Relaxed structures from a DFT study of the reaction AlCl3(g) → AlCl2* + Cl* (dissociative adsorption; AlCl2 goes to the N atom and Cl to the Ga atom) at two top atoms that surface each other across a trough (bare Ga and bare N) on clean GaN(10-10)

They can include metastable forms and reference structures, such as a clean host or a free molecule. Learned potentials proposed many of the starting structures, and made any amorphous part.

A slab (AlCl3Ga48H16N48), relaxed in r2SCAN+rVV10 with the first 48 atoms held:
116
Lattice="12.7076 0 0 0 10.3482 0 0 0 25" pbc="T T F"
H 0 4.658 6
H 3.177 4.658 6
H 6.354 4.658 6
H 9.531 4.658 6
H 0 9.832 6
H 3.177 9.832 6
H 6.354 9.832 6
H 9.531 9.832 6
H 0 2.281 6.529
H 3.177 2.281 6.529
H 6.354 2.281 6.529
H 9.531 2.281 6.529
H 0 7.455 6.529
H 3.177 7.455 6.529
H 6.354 7.455 6.529
H 9.531 7.455 6.529
Ga 0 0 7.483
Ga 3.177 0 7.483
Ga 6.354 0 7.483
Ga 9.531 0 7.483
N 0 1.949 7.483
N 3.177 1.949 7.483
N 6.354 1.949 7.483
N 9.531 1.949 7.483
Ga 0 5.174 7.483
Ga 3.177 5.174 7.483
Ga 6.354 5.174 7.483
Ga 9.531 5.174 7.483
N 0 7.123 7.483
N 3.177 7.123 7.483
N 6.354 7.123 7.483
N 9.531 7.123 7.483
Ga 1.589 2.587 8.4
Ga 4.765 2.587 8.4
Ga 7.942 2.587 8.4
Ga 11.119 2.587 8.4
N 1.589 4.536 8.4
N 4.765 4.536 8.4
N 7.942 4.536 8.4
N 11.119 4.536 8.4
Ga 1.589 7.761 8.4
Ga 4.765 7.761 8.4
Ga 7.942 7.761 8.4
Ga 11.119 7.761 8.4
N 1.589 9.71 8.4
N 4.765 9.71 8.4
N 7.942 9.71 8.4
N 11.119 9.71 8.4
N 1.588 1.926 10.219
N 4.767 1.923 10.217
N 7.934 1.927 10.229
N 11.119 1.924 10.222
Ga 1.591 5.135 10.244
Ga 4.765 5.145 10.228
Ga 7.949 5.136 10.24
Ga 11.126 5.134 10.246
N 1.59 7.097 10.217
N 4.768 7.101 10.218
N 7.93 7.1 10.231
N 11.118 7.098 10.223
Ga 1.587 10.308 10.244
Ga 4.764 10.307 10.243
Ga 7.94 10.307 10.248
Ga 11.118 10.305 10.247
Ga 0.002 2.585 11.11
Ga 3.183 2.572 11.11
Ga 6.339 2.571 11.129
Ga 9.529 2.586 11.109
N 6.343 4.515 11.146
Ga 0.002 7.759 11.109
Ga 3.183 7.769 11.109
Ga 6.337 7.773 11.134
Ga 9.526 7.76 11.112
N 0.009 4.521 11.168
N 3.195 4.514 11.163
N 9.536 4.522 11.156
N 0 9.695 11.161
N 3.175 9.702 11.153
N 6.351 9.705 11.165
N 9.529 9.695 11.161
N 0.002 1.902 13.002
N 3.172 1.909 12.974
N 6.328 1.907 13.029
N 9.529 1.898 12.999
Ga 3.161 5.153 13.026
Ga 6.404 5.155 12.993
N 0 7.073 13.001
N 3.178 7.083 12.955
N 6.327 7.088 13.025
N 9.528 7.077 13.002
Ga 0.013 5.129 13.095
Ga 9.548 5.131 13.081
Ga 0.002 10.299 13.088
Ga 3.181 10.294 13.077
Ga 6.337 10.289 13.097
Ga 9.528 10.299 13.087
Ga 1.592 2.716 13.642
Ga 7.938 2.709 13.638
Ga 11.118 2.716 13.641
Ga 1.596 7.888 13.637
Ga 11.119 7.895 13.641
Ga 7.934 7.89 13.654
Ga 4.73 2.608 13.787
N 7.944 4.505 13.835
Ga 4.727 7.865 13.798
N 1.619 4.513 13.894
N 4.809 4.525 13.897
N 11.13 4.508 13.889
N 1.591 9.68 13.88
N 4.755 9.689 13.897
N 7.939 9.684 13.884
N 11.119 9.687 13.886
Al 4.918 4.776 15.714
Cl 4.032 6.781 16.033
Cl 4.117 2.689 16.153
Cl 6.646 4.846 16.908

A slab (AlCl3Ga48H16N48), relaxed in r2SCAN+rVV10 with the first 48 atoms held:
116
Lattice="12.7076 0 0 0 10.3482 0 0 0 25" pbc="T T F"
H 0 4.658 6
H 3.177 4.658 6
H 6.354 4.658 6
H 9.531 4.658 6
H 0 9.832 6
H 3.177 9.832 6
H 6.354 9.832 6
H 9.531 9.832 6
H 0 2.281 6.529
H 3.177 2.281 6.529
H 6.354 2.281 6.529
H 9.531 2.281 6.529
H 0 7.455 6.529
H 3.177 7.455 6.529
H 6.354 7.455 6.529
H 9.531 7.455 6.529
Ga 0 0 7.483
Ga 3.177 0 7.483
Ga 6.354 0 7.483
Ga 9.531 0 7.483
N 0 1.949 7.483
N 3.177 1.949 7.483
N 6.354 1.949 7.483
N 9.531 1.949 7.483
Ga 0 5.174 7.483
Ga 3.177 5.174 7.483
Ga 6.354 5.174 7.483
Ga 9.531 5.174 7.483
N 0 7.123 7.483
N 3.177 7.123 7.483
N 6.354 7.123 7.483
N 9.531 7.123 7.483
Ga 1.589 2.587 8.4
Ga 4.765 2.587 8.4
Ga 7.942 2.587 8.4
Ga 11.119 2.587 8.4
N 1.589 4.536 8.4
N 4.765 4.536 8.4
N 7.942 4.536 8.4
N 11.119 4.536 8.4
Ga 1.589 7.761 8.4
Ga 4.765 7.761 8.4
Ga 7.942 7.761 8.4
Ga 11.119 7.761 8.4
N 1.589 9.71 8.4
N 4.765 9.71 8.4
N 7.942 9.71 8.4
N 11.119 9.71 8.4
N 1.596 1.931 10.232
N 4.747 1.919 10.205
N 7.956 1.923 10.207
N 11.117 1.931 10.23
Ga 4.735 5.146 10.215
Ga 7.964 5.15 10.215
N 1.601 7.096 10.233
N 4.76 7.099 10.213
N 7.949 7.103 10.213
N 11.117 7.094 10.231
Ga 1.592 10.306 10.249
Ga 4.752 10.305 10.239
Ga 7.95 10.308 10.237
Ga 11.122 10.306 10.248
Ga 1.597 5.132 10.269
Ga 11.111 5.13 10.272
N 6.354 4.488 11.05
Ga 6.343 2.544 11.07
Ga 0.005 2.585 11.119
Ga 3.191 2.582 11.144
Ga 9.525 2.589 11.114
Ga 0.008 7.756 11.12
Ga 6.345 7.793 11.084
Ga 9.528 7.759 11.121
N 6.355 9.712 11.127
N 3.204 4.525 11.217
N 9.494 4.529 11.231
N 12.705 4.522 11.187
Ga 3.195 7.758 11.155
N 0 9.695 11.162
N 3.174 9.695 11.162
N 9.533 9.697 11.165
Ga 6.328 5.182 12.8
N 6.348 1.899 12.905
N 6.364 7.097 12.904
N 3.2 1.914 13.026
N 9.511 1.93 13.019
N 12.706 1.908 13.013
N 0.002 7.075 13.019
N 3.212 7.075 13.038
N 9.513 7.069 13.033
Ga 0 5.131 13.119
Ga 0.006 10.3 13.088
Ga 3.199 10.29 13.093
Ga 6.332 10.295 13.052
Ga 9.522 10.309 13.088
Ga 3.22 5.141 13.153
Ga 9.479 5.139 13.175
Ga 7.89 2.675 13.627
Ga 7.915 7.915 13.631
Ga 1.601 2.71 13.659
Ga 11.119 2.72 13.66
Ga 1.611 7.887 13.656
Ga 11.117 7.897 13.655
Ga 4.801 2.603 13.802
Ga 4.808 7.844 13.849
N 1.609 4.505 13.91
N 4.914 4.514 13.928
N 11.091 4.513 13.919
N 1.593 9.683 13.877
N 4.777 9.68 13.866
N 7.928 9.704 13.867
N 11.114 9.692 13.877
N 7.743 4.513 13.995
Al 6.256 4.679 15.38
Cl 5.35 6.859 15.882
Cl 5.504 2.406 15.966
Cl 7.381 4.762 17.199
